Relaxed structures: Fd-3m Ca2Ta2O7(100) on Fm-3m CaTe(100)

2 cells of Ca2Ta2O7(100) on 5 of CaTe(100), with [010] along [01-3]; the film is strained by −3.4% and −3.4% in the plane and +2.5% along its normal. The learned potential PET-MAD placed the film on the substrate, for up to three pairs of terminations. DFT then relaxed up to 6 Å on each side of the interface, with the rest of the substrate held and the rest of the film rigid, and the same atoms of each slab alone.

The interface (58 Ca, 98 O, 28 Ta and 30 Te atoms), relaxed in r2SCAN+rVV10:
214
Lattice="4.497 8.994 0 -8.994 4.497 0 0 0 51.84" pbc="T T F"
Te -8.991 4.496 6.591
Te -4.494 4.496 6.591
Te 0.003 4.496 6.591
Te -4.494 8.993 6.591
Te 0.003 8.993 6.591
Ca -2.244 2.248 6.755
Ca -6.741 6.745 6.755
Ca -2.244 6.745 6.755
Ca 2.253 6.745 6.755
Ca -2.244 11.242 6.755
Te -2.246 2.25 9.848
Ca -8.987 4.5 9.796
Ca -4.49 4.5 9.796
Ca 0.007 4.5 9.796
Te -6.743 6.747 9.848
Te -2.246 6.747 9.848
Te 2.251 6.747 9.848
Ca -4.49 8.997 9.796
Ca 0.007 8.997 9.796
Te -2.246 11.244 9.848
Te 0 0 13.002
Ca -2.248 2.248 13.002
Te -4.497 4.497 13.002
Te 0 4.497 13.002
Ca -6.745 6.745 13.002
Ca -2.248 6.745 13.002
Ca 2.248 6.745 13.002
Te -4.497 8.994 13.002
Te 0 8.994 13.002
Ca -2.248 11.242 13.002
Ca 0 0 16.181
Te -2.248 2.248 16.181
Ca -4.497 4.497 16.181
Ca 0 4.497 16.181
Te -6.745 6.745 16.181
Te -2.248 6.745 16.181
Te 2.248 6.745 16.181
Ca -4.497 8.994 16.181
Ca 0 8.994 16.181
Te -2.248 11.242 16.181
Te -0.006 4.512 19.243
Te -8.975 4.495 19.316
Ca 2.267 6.751 19.347
Te -4.459 9.015 19.329
Te -0.017 9.016 19.312
Ca -2.242 2.275 19.405
Ca -6.724 6.731 19.378
Ca -2.275 6.732 19.431
Ca -2.23 11.277 19.361
Te -4.494 4.48 19.495
Ca 0.01 4.583 22.294
Ca 0.164 8.951 22.332
Ca -4.615 8.927 22.407
Te 2.288 6.745 22.493
Te -6.783 6.756 22.505
Ca -4.498 13.422 22.453
Te -2.243 2.259 22.661
Te -2.212 6.877 22.748
Ca -4.51 4.577 23.047
Te -2.278 11.002 22.986
O 0.168 4.502 24.434
O -8.572 4.578 24.607
O -5.581 4.397 24.999
Ca -0.221 2.227 25.257
Ta -7.161 3.759 25.519
Ca -1.514 9.132 25.771
Ta -0.145 5.312 26.03
O -1.772 4.03 26.419
O -1.32 6.855 26.481
O 1.335 6.198 26.644
O -2.315 11.187 26.704
O 0.166 9.607 26.882
O -7.486 4.881 27.042
O -4.08 6.104 27.013
O 0.54 3.768 27.082
O -4.822 11.799 27.214
O -0.967 1.556 27.41
O -3.146 8.736 27.441
Ta -2.707 6.811 27.904
Ta -1.214 3.425 28.13
Ca 0.878 7.979 28.133
Ta 4.386 8.971 28.229
Ta -3.539 10.526 28.191
Ca -0.172 11.293 28.205
Ca 2.093 4.819 28.382
Ca -5.831 5.788 28.399
O -1.85 5.207 28.741
O -2.513 2.687 29.386
O -1.297 7.72 29.421
O -4.76 9.541 29.392
O -2.05 10.378 29.398
O -3.854 12.06 29.391
O -5.21 4.079 29.477
O -8.024 5.544 29.476
O 2.882 9.017 29.473
O 0.081 3.692 29.58
O 1.496 6.404 29.605
O -3.853 6.835 29.555
O -6.366 7.529 30.001
O 0.397 9.724 30.059
Ta -1.303 9.082 30.725
Ta -2.419 1.291 30.806
Ta 0.941 2.445 30.822
Ca -3.502 4.68 30.78
Ca -0.251 5.827 30.784
Ta -4.648 8.063 30.803
Ca 3.211 6.958 30.888
Ca -6.819 3.513 30.975
O -0.738 1.872 31.573
O -2.987 8.618 31.573
O -3.24 2.504 32.138
O 0.882 3.867 32.146
O -1.863 5.245 32.144
O -7.232 5.742 32.139
O -4.606 6.621 32.145
O -0.487 7.99 32.139
O 2.14 8.87 32.145
O -5.489 9.249 32.138
O -1.367 10.613 32.146
O -4.112 11.991 32.144
O -5.238 4.119 32.714
O 1.507 6.368 32.714
Ca -0.176 0.186 33.477
Ta -4.673 2.433 33.476
Ca -1.304 3.558 33.477
Ta 2.073 4.681 33.476
Ta -5.797 5.807 33.475
Ca -2.424 6.932 33.477
Ta 0.948 8.055 33.475
Ca -3.552 10.304 33.477
O -6.361 7.492 34.241
O 0.384 9.741 34.241
O -0.738 1.873 34.813
O -3.482 3.247 34.808
O 0.637 4.617 34.813
O -6.986 4.993 34.807
O -4.362 5.876 34.814
O -0.241 7.241 34.807
O 2.383 8.124 34.814
O -2.987 8.618 34.813
O -5.731 9.992 34.808
O -1.612 11.363 34.813
O -1.864 5.248 35.385
O -4.112 11.993 35.385
Ca -2.425 1.311 36.146
Ca 0.949 2.435 36.145
Ta -6.921 3.56 36.145
Ta -3.551 4.683 36.145
Ta -0.176 5.808 36.145
Ta 3.195 6.932 36.145
Ca -4.673 8.057 36.146
Ca -1.3 9.181 36.145
O -5.235 4.121 36.911
O 1.51 6.369 36.911
O -2.735 3.493 37.477
O -0.109 4.373 37.482
O -7.737 4.752 37.475
O -3.615 6.116 37.483
O -0.992 7.001 37.475
O -6.36 7.494 37.481
O 3.13 8.364 37.483
O 0.385 9.742 37.481
O -4.984 10.239 37.477
O -2.357 11.118 37.482
O -0.741 1.871 38.051
O -2.99 8.616 38.051
Ta -0.184 0.185 38.792
Ca -4.688 2.421 38.832
Ta -1.402 3.53 38.837
Ca 2.058 4.67 38.832
Ca -5.791 5.786 38.789
Ta -2.432 6.93 38.792
Ca 0.955 8.034 38.789
Ta -3.651 10.275 38.837
O -1.859 5.26 39.55
O -4.107 12.005 39.55
O -2.502 2.656 40.052
O -5.267 4.108 40.135
O 1.479 6.357 40.135
O -3.91 6.789 40.064
O 2.836 9.037 40.064
O -4.751 9.401 40.052
O 0.072 3.747 40.271
O -8.051 5.469 40.3
O -1.306 7.718 40.3
O -2.176 10.493 40.271
O -6.484 7.469 40.679
O 0.262 9.718 40.679
Ta 0.786 2.522 41.431
Ta -1.463 9.267 41.431
Ca -6.973 3.671 41.508
Ca -3.554 4.686 41.484
Ca -0.228 5.919 41.508
Ca 3.191 6.935 41.484
Ta -4.727 7.762 41.515
Ta 2.018 10.011 41.515
O -0.786 1.742 42.211
O -3.034 8.487 42.211
O -3.316 2.538 42.559
O -4.843 6.383 42.624
O 1.902 8.631 42.624
O -5.564 9.284 42.559
O -1.687 4.83 42.66
O -3.936 11.576 42.66
O 1.134 3.081 43.293
O -1.115 9.827 43.293
O -5.656 3.801 43.492
O 1.089 6.049 43.492
Ta -4.604 2.414 43.892
Ta 2.141 4.662 43.892
Ca -1.489 3.252 43.957
Ca -3.738 9.997 43.957
O -3.452 2.706 45.26
O -5.7 9.452 45.26

The strained slab of Fd-3m Ca2Ta2O7(100) alone (28 Ca, 98 O and 28 Ta atoms), relaxed in r2SCAN+rVV10:
154
Lattice="4.497 8.994 0 -8.994 4.497 0 0 0 34.56" pbc="T T F"
O 0.154 4.51 6.833
O -8.792 4.655 6.963
O -2.822 11.069 6.976
Ca -0.13 2.245 7.74
Ta -3.506 12.385 8.01
Ca -1.542 9.425 8.133
Ta -0.147 5.309 8.405
O -1.784 4.036 8.834
O -1.36 6.883 8.793
O 1.334 6.21 9.045
O -7.576 4.909 9.338
O 0.154 9.689 9.318
O -4.084 6.119 9.405
O -4.792 11.837 9.392
O 0.532 3.768 9.511
O -2.219 11.379 9.479
O -1.021 1.594 9.84
O -3.13 8.787 9.84
Ta -2.693 6.853 10.256
Ca 0.845 8.009 10.504
Ta -1.234 3.475 10.553
Ta -0.066 0.102 10.657
Ta -3.433 10.531 10.673
Ca -0.174 11.326 10.699
Ca 2.086 4.847 10.794
Ca -5.848 5.774 10.763
O -1.809 5.276 11.127
O -2.519 2.753 11.84
O -1.313 7.776 11.812
O -4.773 9.532 11.842
O -4.035 12.058 11.752
O -5.244 4.125 11.932
O -7.997 5.557 11.879
O -3.842 6.859 11.944
O 2.868 9.083 11.873
O 0.075 3.695 12.015
O 1.475 6.441 12.011
O -2.086 10.432 11.96
O -6.375 7.511 12.424
O 0.382 9.755 12.494
Ta -2.424 1.302 13.221
Ca -3.542 4.712 13.239
Ca -0.279 5.838 13.17
Ta -4.646 8.073 13.196
Ta -1.293 9.069 13.189
Ta 0.94 2.482 13.278
Ca 3.19 6.962 13.313
Ca -6.861 3.511 13.379
O -0.74 1.877 14.002
O -2.989 8.622 14.002
O -3.242 2.508 14.566
O 0.88 3.872 14.574
O -1.865 5.249 14.572
O -7.234 5.746 14.567
O -4.608 6.625 14.573
O -0.489 7.995 14.567
O 2.138 8.874 14.573
O -5.491 9.254 14.566
O -1.369 10.617 14.574
O -4.114 11.995 14.572
O -5.24 4.123 15.142
O 1.505 6.372 15.142
Ca -0.178 0.191 15.905
Ta -4.675 2.437 15.904
Ca -1.306 3.563 15.906
Ta 2.071 4.685 15.904
Ta -5.799 5.811 15.904
Ca -2.426 6.936 15.905
Ta 0.946 8.06 15.904
Ca -3.554 10.308 15.906
O -6.363 7.497 16.669
O 0.382 9.745 16.669
O -0.74 1.877 17.241
O -3.484 3.251 17.237
O 0.635 4.622 17.241
O -6.988 4.997 17.236
O -4.364 5.88 17.242
O -0.243 7.245 17.236
O 2.381 8.129 17.242
O -2.989 8.623 17.241
O -5.733 9.996 17.237
O -1.614 11.367 17.241
O -1.866 5.252 17.814
O -4.114 11.998 17.814
Ca -2.427 1.316 18.574
Ca 0.946 2.439 18.573
Ta -6.923 3.564 18.574
Ta -3.553 4.687 18.573
Ta -0.178 5.813 18.574
Ta 3.192 6.936 18.573
Ca -4.675 8.061 18.574
Ca -1.302 9.185 18.573
O -5.237 4.125 19.34
O 1.508 6.374 19.34
O -2.737 3.498 19.905
O -0.111 4.377 19.911
O -7.739 4.756 19.904
O -3.617 6.12 19.912
O -0.994 7.005 19.904
O -6.362 7.498 19.91
O 3.128 8.369 19.912
O 0.383 9.746 19.91
O -4.986 10.243 19.905
O -2.359 11.122 19.911
O -0.743 1.875 20.48
O -2.992 8.62 20.48
Ta -0.186 0.189 21.22
Ca -5.793 5.79 21.218
Ta -2.434 6.934 21.22
Ca 0.952 8.039 21.218
Ca -4.69 2.426 21.261
Ta -1.404 3.534 21.265
Ca 2.056 4.674 21.261
Ta -3.653 10.28 21.265
O -1.861 5.264 21.978
O -4.109 12.01 21.978
O -2.504 2.66 22.481
O -3.912 6.793 22.492
O 2.834 9.042 22.492
O -4.753 9.405 22.481
O -5.269 4.112 22.564
O 1.477 6.361 22.564
O 0.07 3.752 22.7
O -8.053 5.473 22.728
O -1.308 7.722 22.728
O -2.178 10.497 22.7
O -6.486 7.473 23.108
O 0.259 9.722 23.108
Ta 0.784 2.526 23.859
Ca -6.975 3.675 23.937
Ca -3.556 4.691 23.912
Ca -0.23 5.924 23.937
Ca 3.189 6.939 23.912
Ta -4.729 7.767 23.943
Ta -1.465 9.271 23.859
Ta 2.016 10.015 23.943
O -0.788 1.746 24.639
O -3.036 8.492 24.639
O -3.318 2.543 24.987
O -5.566 9.288 24.987
O -1.689 4.834 25.089
O -4.846 6.387 25.053
O 1.9 8.635 25.053
O -3.938 11.58 25.089
O 1.132 3.086 25.722
O -1.117 9.831 25.722
O -5.658 3.805 25.921
O 1.087 6.053 25.921
Ta -4.606 2.418 26.32
Ta 2.139 4.667 26.32
Ca -1.492 3.256 26.386
Ca -3.74 10.001 26.386
O -3.454 2.711 27.688
O -5.702 9.456 27.688
